Relaxed structures: R32 Ni3Se2(01-12) on P42/nmc ZrO2(001)

3 cells of Ni3Se2(01-12) on 6 of ZrO2(001), with [2-201] along [100]; the film is strained by +4.9% and −1.3% in the plane and −1.5% along its normal. The learned potential PET-MAD placed the film on the substrate, for up to three pairs of terminations. DFT then relaxed up to 6 Å on each side of the interface, with the rest of the substrate held and the rest of the film rigid, and the same atoms of each slab alone.

The interface (36 Ni, 84 O, 24 Se and 42 Zr atoms), relaxed in r2SCAN+rVV10:
186
Lattice="7.1917 0 0 0 10.7875 0 0 0 44.8" pbc="T T F"
O 1.779 0.008 7.08
O 5.375 0.008 7.08
O 1.779 3.604 7.08
O 5.375 3.604 7.08
O 1.779 7.199 7.08
O 5.375 7.199 7.08
Zr 1.781 1.804 8.028
Zr 5.377 1.804 8.028
Zr 1.781 5.4 8.028
Zr 5.377 5.4 8.028
Zr 1.781 8.995 8.028
Zr 5.377 8.995 8.028
O 3.58 1.808 8.966
O 7.176 1.808 8.966
O 3.58 5.404 8.966
O 7.176 5.404 8.966
O 3.58 9 8.966
O 7.176 9 8.966
O 1.781 0.009 9.697
O 5.377 0.009 9.697
O 1.781 3.605 9.697
O 5.377 3.605 9.697
O 1.781 7.201 9.697
O 5.377 7.201 9.697
Zr 3.577 0.001 10.668
Zr 7.173 0.001 10.668
Zr 3.577 3.597 10.668
Zr 7.173 3.597 10.668
Zr 3.577 7.193 10.668
Zr 7.173 7.193 10.668
O 3.589 1.799 11.673
O 7.185 1.799 11.673
O 3.589 5.395 11.673
O 7.185 5.395 11.673
O 3.589 8.991 11.673
O 7.185 8.991 11.673
O 1.796 0 12.278
O 5.392 0 12.278
O 1.796 3.596 12.278
O 5.392 3.596 12.278
O 1.796 7.192 12.278
O 5.392 7.192 12.278
Zr 1.798 1.798 13.287
Zr 5.394 1.798 13.287
Zr 1.798 5.394 13.287
Zr 5.394 5.394 13.287
Zr 1.798 8.99 13.287
Zr 5.394 8.99 13.287
O 0 1.798 14.328
O 3.596 1.798 14.328
O 0 5.394 14.328
O 3.596 5.394 14.328
O 0 8.99 14.328
O 3.596 8.99 14.328
O 1.798 0 14.847
O 5.394 0 14.847
O 1.798 3.596 14.847
O 5.394 3.596 14.847
O 1.798 7.192 14.847
O 5.394 7.192 14.847
Zr 0 0 15.888
Zr 3.596 0 15.888
Zr 0 3.596 15.888
Zr 3.596 3.596 15.888
Zr 0 7.192 15.888
Zr 3.596 7.192 15.888
O 0 1.798 16.929
O 3.596 1.798 16.929
O 0 5.394 16.929
O 3.596 5.394 16.929
O 0 8.99 16.929
O 3.596 8.99 16.929
O 1.798 0 17.447
O 5.394 0 17.447
O 1.798 3.596 17.447
O 5.394 3.596 17.447
O 1.798 7.192 17.447
O 5.394 7.192 17.447
Zr 1.798 1.798 18.488
Zr 5.394 1.798 18.488
Zr 1.798 5.394 18.488
Zr 5.394 5.394 18.488
Zr 1.798 8.99 18.488
Zr 5.394 8.99 18.488
O 0.004 1.807 19.509
O 3.599 1.793 19.491
O 7.191 5.342 19.503
O 3.594 5.434 19.513
O 3.595 8.939 19.503
O 7.188 9.011 19.512
O 5.402 -0.001 20.032
O 1.832 3.61 20.125
O 5.388 3.594 20.07
O 1.777 7.184 20.076
O 1.827 10.767 20.104
O 5.442 7.174 20.165
Zr 3.606 3.607 21.139
Zr 7.172 3.612 21.054
Zr 3.57 7.201 21.055
Zr 3.629 10.776 21.104
Zr 7.171 10.782 21.057
Zr 0.035 7.197 21.187
O 3.624 1.785 22.023
O 3.94 8.946 22.039
O 0.254 1.804 22.06
O 0.233 5.356 22.084
O 3.857 5.458 22.095
O 0.195 9.032 22.087
O 5.557 0.077 22.679
O 5.582 3.546 22.735
O 1.906 7.264 22.77
O 2.216 3.619 22.944
O 2.117 10.713 22.866
O 5.791 7.197 23.071
Zr 6.031 1.804 23.728
Zr 1.94 5.452 23.741
Zr 5.296 9.058 23.73
Zr 2.313 1.736 23.776
Zr 5.443 5.328 23.774
Zr 1.63 9.027 23.851
O 4.193 1.597 24.636
O 7.013 9.537 24.633
O 0.535 1.871 24.691
O 0.159 5.062 24.668
O 3.681 5.579 24.687
O 3.564 8.817 24.766
Se 0.874 7.319 26.119
Se 5.323 3.696 26.213
Se 2.346 0.192 26.37
Ni 4.368 1.64 26.531
Ni 0.018 5.193 26.585
Ni 2.65 8.755 26.626
Ni 0.371 8.999 27.601
Ni 5.019 5.38 27.684
Ni 2.413 1.814 27.855
Ni 3.852 10.409 28.149
Ni 6.243 3.211 28.218
Ni 1.569 6.777 28.205
Se 5.622 8.991 28.811
Se 4.451 1.815 28.94
Se 3.195 5.339 28.936
Se 6.946 5.444 28.945
Se 0.593 1.753 29.025
Se 2.174 8.982 29.022
Ni 2.677 3.192 29.744
Ni 5.096 6.796 29.66
Ni 0.272 10.311 29.691
Ni 0.262 3.614 30.4
Ni 2.683 7.165 30.404
Ni 5.063 10.758 30.354
Ni 1.456 1.394 31.131
Ni 3.866 5.004 31.134
Ni 6.245 8.58 31.089
Se 5.604 3.58 31.809
Se 0.809 7.175 31.809
Se 3.207 10.771 31.809
Se 6.866 0.017 31.905
Se 2.072 3.613 31.905
Se 4.469 7.209 31.905
Ni 5.043 1.366 32.581
Ni 0.248 4.962 32.581
Ni 2.646 8.558 32.581
Ni 2.652 1.787 33.303
Ni 5.049 5.383 33.303
Ni 0.255 8.978 33.303
Ni 6.235 3.183 34.013
Ni 1.441 6.779 34.013
Ni 3.838 10.375 34.013
Se 0.784 1.741 34.68
Se 3.181 5.337 34.68
Se 5.578 8.933 34.68
Se 4.468 1.845 34.825
Se 6.865 5.44 34.825
Se 2.071 9.036 34.825
Ni 2.655 3.076 35.491
Ni 5.052 6.672 35.491
Ni 0.257 10.268 35.491
Ni 5.131 0.077 36.023
Ni 0.337 3.673 36.023
Ni 2.734 7.269 36.023
Ni 1.007 1.471 36.902
Ni 3.404 5.067 36.902
Ni 5.801 8.663 36.902
Se 1.911 3.48 37.691
Se 4.309 7.075 37.691
Se 6.706 10.671 37.691

The strained slab of R32 Ni3Se2(01-12) alone (36 Ni and 24 Se atoms), relaxed in r2SCAN+rVV10:
60
Lattice="7.1917 0 0 0 10.7875 0 0 0 25.6" pbc="T T F"
Se 3.253 0.212 7.001
Se 5.651 3.808 7.001
Se 0.856 7.403 7.001
Ni 4.906 1.707 7.743
Ni 0.112 5.303 7.743
Ni 2.509 8.899 7.743
Ni 2.652 1.728 8.612
Ni 5.05 5.324 8.612
Ni 0.255 8.92 8.612
Ni 6.327 3.243 9.155
Ni 1.533 6.838 9.155
Ni 3.93 10.434 9.155
Se 0.793 1.78 9.838
Se 3.19 5.376 9.838
Se 5.587 8.972 9.838
Se 4.541 1.873 9.997
Se 6.938 5.469 9.997
Se 2.144 9.064 9.997
Ni 2.669 3.169 10.622
Ni 5.066 6.764 10.622
Ni 0.272 10.36 10.622
Ni 5.084 0.023 11.335
Ni 0.29 3.618 11.335
Ni 2.687 7.214 11.335
Ni 1.454 1.409 12.053
Ni 3.851 5.005 12.053
Ni 6.249 8.601 12.053
Se 6.879 0.029 12.85
Se 2.085 3.625 12.85
Se 5.617 3.592 12.754
Se 0.823 7.188 12.754
Se 4.482 7.221 12.85
Se 3.22 10.784 12.754
Ni 5.056 1.378 13.526
Ni 0.262 4.974 13.526
Ni 2.659 8.57 13.526
Ni 2.665 1.799 14.247
Ni 5.063 5.395 14.247
Ni 0.268 8.991 14.247
Ni 6.248 3.196 14.957
Ni 1.454 6.792 14.957
Ni 3.851 10.388 14.957
Se 0.797 1.754 15.625
Se 3.195 5.349 15.625
Se 5.592 8.945 15.625
Se 4.481 1.857 15.769
Se 6.879 5.453 15.769
Se 2.084 9.049 15.769
Ni 2.668 3.088 16.435
Ni 5.065 6.684 16.435
Ni 0.27 10.28 16.435
Ni 5.144 0.09 16.967
Ni 0.35 3.686 16.967
Ni 2.747 7.281 16.967
Ni 1.02 1.484 17.846
Ni 3.417 5.08 17.846
Ni 5.815 8.675 17.846
Se 1.924 3.492 18.635
Se 4.322 7.088 18.635
Se 6.719 10.684 18.635
